Relaxed structures: Na2Be3S4

One point defect at a time was put into Na2Be3S4: Na vacancy (12-fold site); S vacancy (3-fold site); O interstitial. The perfect cell has 27 atoms. Its lattice was held, and the atoms relaxed.

A neutral Na vacancy (12-fold site) in Na2Be3S4 (P-6m2), 27-atom cell, spin-polarized, relaxed in PBEsol (VASP):
{"group": "R32", "cell": {"a": 12.054, "c": 12.834}, "sites": [["Be", "9e", 0, 0.8332, 0.5], ["Be", "18f", 0.0002, 0.8363, 0.16], ["Na", "6c", 0, 0, 0.3314], ["Na", "9d", 0, 0.3273, 0], ["S", "9e", 0, 0.1666, 0.5], ["S", "9e", 0, 0.6657, 0.5], ["S", "18f", 0.0003, 0.1675, 0.8295]]}

A neutral S vacancy (3-fold site) in Na2Be3S4 (P-6m2), 27-atom cell, relaxed in PBEsol (VASP):
{"group": "R32", "cell": {"a": 12.054, "c": 12.834}, "sites": [["Be", "9d", 0, 0.1488, 0], ["Be", "18f", 0.0062, 0.1744, 0.6654], ["Na", "9e", 0, 0.3398, 0.5], ["Na", "9e", 0, 0.6671, 0.5], ["S", "6c", 0, 0, 0.332], ["S", "9d", 0, 0.4956, 0], ["S", "18f", 0.0101, 0.5072, 0.6681]]}

A neutral O interstitial in Na2Be3S4 (P-6m2), 27-atom cell, relaxed in PBEsol (VASP):
28
Lattice="6.9594 0 4.2781 -3.4797 6.027 4.2781 -3.4797 -6.027 4.2781" pbc="T T T"
O -0.112 1.784 2.089
Be -0.388 1.576 3.508
S -1.786 -3.159 4.162
S 3.531 0.037 4.227
Be -1.679 4.858 4.243
Be -1.721 -1.197 4.343
Be 1.815 -1.018 4.329
Be 5.266 -0.992 4.294
S -3.465 -0.13 4.334
S 1.767 -2.994 4.492
S -0.009 -0.168 4.468
S -1.546 2.906 4.562
Be -3.119 -4.464 5.001
Na -0.096 -4.133 6.268
Na 0.273 3.923 6.343
Na -3.517 -2.028 6.398
Na -3.384 2.001 6.498
Na 3.427 -2.183 6.567
Na 3.64 1.922 6.744
S 0.051 0.324 7.939
Be -1.537 -0.762 8.42
Be 1.6 -0.764 8.517
S -3.419 -0.102 8.462
Be 0.054 2.192 8.57
S -1.044 -2.684 8.657
S 1.074 -2.679 8.738
S 1.825 3.054 8.662
S 0.098 -0.129 12.43
